Relaxed point defects in Hf6Ti3C2N6 (P-31m)

Each is one defect in a periodic cell, named by the atoms that it adds and removes. Nearby atoms may have rearranged, and its site needn't be the most stable one. Unless it was free, the lattice is the bulk crystal's, which may come from another functional.

Cu in place of one Hf atom (C6CuHf17N18Ti9), relaxed in r2SCAN:
51
Lattice="5.4718 0 -7.7235 -2.7359 4.7387 -7.7235 2.7359 4.7387 7.7235" pbc="T T T"
N 0.927 4.741 -12.776
N 3.63 3.137 -12.712
N 3.63 6.346 -12.712
Ti 2.82 4.741 -11.621
Hf 3.693 3.101 -9.075
Hf 0.852 4.741 -9.092
Hf 3.693 6.382 -9.075
C 2.744 1.6 -7.694
C 2.744 7.883 -7.694
Cu -1.117 4.742 -7.037
Hf 4.558 1.632 -6.327
Hf 1.757 3.144 -6.335
Hf 4.651 4.741 -6.35
Hf 1.757 6.339 -6.335
Hf 4.558 7.851 -6.327
N 0.912 1.594 -5.057
N 3.663 3.167 -5.054
N 6.397 4.741 -5.06
N 3.663 6.316 -5.054
N 0.912 7.889 -5.057
N 0.993 4.741 -4.977
Ti 2.739 1.59 -3.861
Ti -0.011 3.238 -3.896
Ti -0.011 6.245 -3.896
Ti 2.739 7.894 -3.862
Ti 5.459 3.203 -3.81
Ti 2.799 4.741 -3.826
Ti 5.459 6.28 -3.81
N 1.836 3.16 -2.651
N -0.904 4.741 -2.651
N 1.835 6.323 -2.651
N 4.566 1.595 -2.645
N 4.579 4.741 -2.614
N 4.566 7.888 -2.645
Hf 0.953 1.652 -1.373
Hf 0.853 4.741 -1.365
Hf 0.953 7.831 -1.373
Hf 3.699 3.117 -1.347
Hf 6.336 4.741 -1.329
Hf 3.699 6.366 -1.347
C 2.748 1.595 -0.014
C 0.018 3.158 0.014
C 0.018 6.325 0.014
C 2.748 7.888 -0.014
Hf 1.787 3.026 1.402
Hf 4.643 4.741 1.374
Hf 1.787 6.457 1.402
Ti 2.756 4.741 3.857
N 1.83 3.158 5.069
N 4.564 4.741 5.064
N 1.83 6.325 5.069

Cu in place of one Ti atom (C6CuHf18N18Ti8), relaxed in r2SCAN:
51
Lattice="5.4718 0 -7.7235 -2.7359 4.7387 -7.7235 2.7359 4.7387 7.7235" pbc="T T T"
N 3.646 3.163 -12.782
N 0.906 4.736 -12.784
Ti 2.721 4.76 -11.575
N 1.783 6.253 -10.356
Hf 3.682 3.098 -9.074
Hf 0.834 4.724 -9.07
Hf 3.682 6.393 -9.121
C 2.747 1.576 -7.719
C 5.471 3.161 -7.704
C 5.454 6.31 -7.719
Hf 1.767 3.105 -6.37
Hf -0.842 4.728 -6.375
Hf 1.787 6.382 -6.37
Hf 4.522 7.835 -6.363
Hf 4.513 1.671 -6.305
Hf 4.644 4.733 -6.308
N 0.908 1.583 -5.058
N 3.562 3.169 -5.085
N 0.909 4.741 -5.06
N -1.801 6.247 -5.097
N 3.642 6.326 -5.061
N 0.918 7.899 -5.064
Ti 2.732 1.584 -3.861
Ti -0.009 3.165 -3.86
Cu 5.837 3.163 -3.924
Ti 2.765 4.72 -3.858
Ti 0.028 6.299 -3.861
Ti 5.46 6.338 -3.853
Ti 2.731 7.897 -3.858
N 1.814 3.162 -2.658
N -0.911 4.737 -2.656
N 1.822 6.321 -2.657
N 4.555 7.901 -2.657
N 4.506 4.8 -2.628
N -0.828 7.908 -2.605
Hf 0.95 1.648 -1.356
Hf 3.701 3.083 -1.419
Hf 0.837 4.742 -1.351
Hf 6.284 4.742 -1.403
Hf 3.667 6.394 -1.343
Hf 0.958 7.843 -1.341
C 2.736 1.598 0
C 5.472 3.163 -0.015
C 2.726 7.9 0.006
Hf 1.787 3.087 1.384
Hf 4.634 4.742 1.357
Hf 1.797 6.391 1.352
N 0.944 4.812 2.633
Ti 2.742 4.754 3.863
N 4.557 4.74 5.064
N 1.825 6.327 5.068

Cu in place of one C atom (C5CuHf18N18Ti9), relaxed in r2SCAN:
51
Lattice="5.4718 0 -7.7235 -2.7359 4.7387 -7.7235 2.7359 4.7387 7.7235" pbc="T T T"
N 3.658 3.147 -12.79
N 0.891 4.721 -12.761
N 3.655 6.304 -12.754
Ti 2.765 4.755 -11.585
Hf 3.586 3.097 -9.215
Hf 0.859 4.74 -9.08
Hf 3.677 6.358 -9.058
C 2.74 1.582 -7.723
C 2.736 7.898 -7.713
Hf 1.804 3.114 -6.389
Hf -0.863 4.744 -6.389
Hf 1.796 6.363 -6.367
Hf 4.535 7.851 -6.367
Hf 4.475 1.557 -6.232
Hf 4.583 4.823 -6.232
N 0.917 1.595 -5.067
N 0.896 4.736 -5.067
N 3.633 3.16 -5.031
N 6.392 4.751 -5.031
N 3.643 6.346 -5.037
N 0.938 7.888 -5.037
Ti 2.736 1.613 -3.862
Ti 0 3.159 -3.885
Ti 2.736 4.705 -3.862
Ti -0.029 6.302 -3.862
Ti 5.5 6.302 -3.862
Ti 2.736 7.898 -3.862
Ti 5.472 3.159 -3.839
N 4.554 1.595 -2.657
N 1.839 3.16 -2.693
N 4.576 4.736 -2.657
N -0.921 4.751 -2.693
N 1.829 6.346 -2.686
N 4.534 7.888 -2.686
Hf 0.997 1.557 -1.491
Hf 0.889 4.823 -1.491
Hf 3.676 6.363 -1.356
Hf 0.937 7.851 -1.356
Hf 3.667 3.114 -1.335
Hf 6.335 4.744 -1.335
C 2.731 1.582 0
Cu 0 3.159 0
C 0 6.313 0
C 2.736 7.898 -0.01
Hf 1.795 6.358 1.335
Hf 4.613 4.74 1.356
Hf 1.886 3.097 1.491
Ti 2.707 4.755 3.862
N 4.581 4.721 5.037
N 1.817 6.304 5.031
N 1.813 3.147 5.067

Cu in place of one N atom (C6CuHf18N17Ti9), relaxed in r2SCAN:
51
Lattice="5.4718 0 -7.7235 -2.7359 4.7387 -7.7235 2.7359 4.7387 7.7235" pbc="T T T"
N 3.631 3.134 -12.787
N 0.903 4.739 -12.782
Ti 2.755 4.739 -11.595
N 4.518 4.739 -10.378
Hf 3.673 3.106 -9.075
Hf 0.844 4.739 -9.075
Hf 3.673 6.372 -9.075
Hf 4.535 1.629 -6.363
Hf 1.825 3.02 -6.415
Hf -0.98 4.739 -6.429
Hf 4.601 4.739 -6.375
Hf 1.825 6.458 -6.415
Hf 4.535 7.848 -6.363
N 6.367 1.605 -5.064
N 3.685 3.137 -5.06
N 6.369 4.739 -5.077
N 3.685 6.34 -5.06
Cu 0.937 4.739 -4.943
Ti 2.729 1.589 -3.859
Ti 5.472 3.136 -3.881
Ti 5.472 6.342 -3.881
Ti 2.729 7.888 -3.859
Ti -0.079 3.004 -3.8
Ti 2.927 4.739 -3.788
Ti -0.079 6.473 -3.8
N 4.554 1.584 -2.66
N 1.835 3.12 -2.651
N 1.835 6.357 -2.651
N 4.554 7.894 -2.66
N 4.603 4.739 -2.638
Hf 0.945 1.635 -1.358
Hf 3.672 3.1 -1.363
Hf 0.839 4.739 -1.434
Hf 6.328 4.739 -1.376
Hf 3.672 6.377 -1.363
Hf 0.945 7.843 -1.358
C 2.734 1.589 -0.013
C 0.004 3.171 -0.01
C 5.476 3.18 -0.016
C 0.004 6.306 -0.01
C 5.476 6.297 -0.016
C 2.734 7.888 -0.013
Hf 1.791 3.099 1.354
Hf 4.633 4.739 1.372
Hf 1.791 6.379 1.354
N 3.643 3.193 2.658
N 3.643 6.284 2.658
Ti 2.762 4.739 3.856
N 1.805 3.175 5.074
N 4.576 4.739 5.06
N 1.805 6.302 5.074
